Relaxed structures from a DFT study of N on B's site in BN (F-43m)

They can include metastable forms, forms that only their symmetry keeps from distorting, and reference structures, such as a clean host or a free molecule. Many lattices were held, and may come from another functional. Learned potentials proposed many of the starting structures, and made any amorphous part.

A supercell with the defect (107 B and 109 N atoms), relaxed in r2SCAN:
216
Lattice="0 10.8294 0 -10.8294 0 0 0 0 10.8294" pbc="T T T"
B -7.228 0.004 0.004
B -5.417 1.805 0.002
B -1.793 1.795 0.027
B -10.825 3.602 0.004
B -7.209 3.621 0.012
B -3.605 3.603 0.003
B -9.025 5.412 0.002
B -5.414 5.416 0.002
B -7.227 7.225 0.003
B -9.034 9.037 0.027
B -9.021 1.808 0.066
N -0.931 9.898 0.822
N -6.316 0.906 0.906
N -2.703 0.899 0.899
N -8.082 2.747 0.915
N -4.508 2.706 0.903
N -0.89 2.7 0.903
N -9.924 4.514 0.906
N -6.305 4.524 0.906
N -2.704 4.507 0.901
N -8.123 6.321 0.903
N -4.514 6.315 0.9
N -0.904 6.315 0.899
N -9.93 8.127 0.899
N -6.322 8.125 0.901
N -2.724 8.106 0.892
N -8.13 9.94 0.903
N -4.514 9.926 0.899
N -9.791 1.039 1.04
B -5.417 0.002 1.804
B -1.793 0.028 1.795
B -9.021 0.066 1.808
B -10.763 1.808 1.808
B -7.209 1.819 1.819
B -3.609 1.808 1.807
B -9.01 3.621 1.819
B -5.408 3.615 1.809
B -1.795 3.604 1.804
B -10.827 5.412 1.804
B -7.214 5.421 1.809
B -3.607 5.414 1.803
B -9.022 7.221 1.807
B -5.416 7.222 1.803
B -1.806 7.217 1.797
B -10.802 9.037 1.795
B -7.225 9.035 1.804
B -3.612 9.023 1.797
N -8.082 0.915 2.747
N -4.508 0.903 2.706
N -0.89 0.903 2.7
N -9.914 2.747 2.747
N -6.302 2.717 2.717
N -2.702 2.706 2.706
N -8.112 4.527 2.717
N -4.506 4.515 2.709
N -0.899 4.514 2.708
N -9.926 6.321 2.706
N -6.314 6.324 2.709
N -2.705 6.318 2.703
N -8.123 8.127 2.706
N -4.511 8.124 2.703
N -0.902 8.138 2.685
N -9.926 9.94 2.7
N -6.315 9.93 2.708
N -2.692 9.928 2.685
B -10.825 0.004 3.602
B -7.208 0.012 3.621
B -3.605 0.003 3.603
B -9.01 1.82 3.62
B -5.408 1.809 3.615
B -1.795 1.805 3.604
B -10.818 3.621 3.621
B -7.212 3.617 3.617
B -3.604 3.611 3.61
B -9.02 5.421 3.615
B -5.411 5.418 3.611
B -1.802 5.414 3.606
B -10.826 7.225 3.602
B -7.219 7.225 3.61
B -3.609 7.221 3.605
B -9.025 9.035 3.604
B -5.415 9.027 3.606
B -1.801 9.029 3.6
N -9.924 0.906 4.514
N -6.305 0.906 4.524
N -2.704 0.901 4.508
N -8.112 2.717 4.527
N -4.506 2.709 4.515
N -0.899 2.708 4.514
N -9.924 4.524 4.524
N -6.312 4.518 4.517
N -2.704 4.512 4.512
N -8.121 6.324 4.515
N -4.511 6.319 4.511
N -0.903 6.32 4.506
N -9.928 8.125 4.508
N -6.318 8.125 4.512
N -2.707 8.123 4.503
N -8.121 9.93 4.514
N -4.51 9.927 4.506
N -0.903 9.927 4.508
B -9.025 0.002 5.412
B -5.414 0.003 5.415
B -10.827 1.805 5.412
B -7.214 1.809 5.421
B -3.607 1.804 5.413
B -9.02 3.615 5.421
B -5.411 3.611 5.418
B -1.802 3.606 5.414
B -10.827 5.416 5.415
B -7.218 5.418 5.418
B -3.609 5.413 5.413
B -9.026 7.222 5.413
B -5.416 7.221 5.413
B -1.807 7.217 5.406
B -7.223 9.027 5.414
B -3.613 9.023 5.406
B -0.003 9.024 5.408
B -1.806 10.827 5.408
N -8.123 0.903 6.321
N -4.514 0.9 6.316
N -0.904 0.899 6.315
N -9.926 2.706 6.321
N -6.314 2.709 6.324
N -2.705 2.703 6.318
N -8.121 4.515 6.324
N -4.511 4.511 6.319
N -0.903 4.506 6.32
N -9.929 6.315 6.316
N -6.319 6.319 6.319
N -2.709 6.313 6.313
N -8.126 8.125 6.318
N -4.517 8.12 6.313
N -0.908 8.115 6.307
N -9.93 9.926 6.315
N -6.324 9.927 6.32
N -2.715 9.922 6.307
B -7.227 0.003 7.224
B -9.022 1.808 7.22
B -5.416 1.804 7.222
B -1.806 1.797 7.217
B -10.826 3.603 7.224
B -7.219 3.611 7.225
B -3.609 3.606 7.22
B -9.026 5.414 7.222
B -5.416 5.413 7.22
B -1.807 5.406 7.216
B -7.224 7.22 7.22
B -3.616 7.214 7.213
B -0.006 7.208 7.207
B -9.032 9.023 7.217
B -5.423 9.023 7.216
B -1.817 9.012 7.2
B -3.622 10.823 7.207
B -0.007 10.822 7.21
N -9.93 0.899 8.126
N -6.322 0.901 8.125
N -2.724 0.892 8.106
N -8.123 2.706 8.127
N -4.511 2.703 8.125
N -0.902 2.685 8.138
N -9.928 4.507 8.125
N -6.318 4.512 8.125
N -2.707 4.502 8.123
N -8.126 6.318 8.125
N -4.517 6.312 8.12
N -0.908 6.307 8.115
N -9.937 8.106 8.106
N -6.327 8.123 8.123
N -2.717 8.112 8.112
N -8.144 9.928 8.138
N -4.523 9.922 8.115
N -0.92 9.91 8.096
B -9.034 0.028 9.036
B -10.802 1.795 9.036
B -7.225 1.805 9.035
B -3.612 1.797 9.023
B -9.025 3.604 9.035
B -5.415 3.606 9.027
B -1.801 3.601 9.029
B -7.223 5.414 9.027
B -3.613 5.406 9.023
B -0.003 5.408 9.023
B -9.032 7.217 9.023
B -5.423 7.217 9.023
B -1.817 7.2 9.012
B -7.229 9.029 9.029
B -3.629 9.012 9.012
B -0.029 8.98 8.979
B -5.421 10.827 9.023
B -1.85 10.801 8.979
N -0.931 0.821 9.898
N -8.13 0.903 9.94
N -4.514 0.899 9.926
N -9.927 2.7 9.94
N -6.315 2.708 9.93
N -2.692 2.685 9.928
N -8.121 4.514 9.93
N -4.51 4.506 9.927
N -0.903 4.508 9.927
N -9.93 6.315 9.926
N -6.324 6.32 9.927
N -2.715 6.307 9.922
N -8.144 8.138 9.928
N -4.523 8.115 9.922
N -0.92 8.096 9.91
N -10.008 9.898 9.898
N -6.322 9.927 9.927
N -2.733 9.91 9.91
N -0.261 10.568 10.567
B -1.806 5.408 10.826
B -3.622 7.208 10.823
B -0.007 7.21 10.822
B -5.421 9.024 10.826
B -1.85 8.98 10.801
B -3.619 10.822 10.822
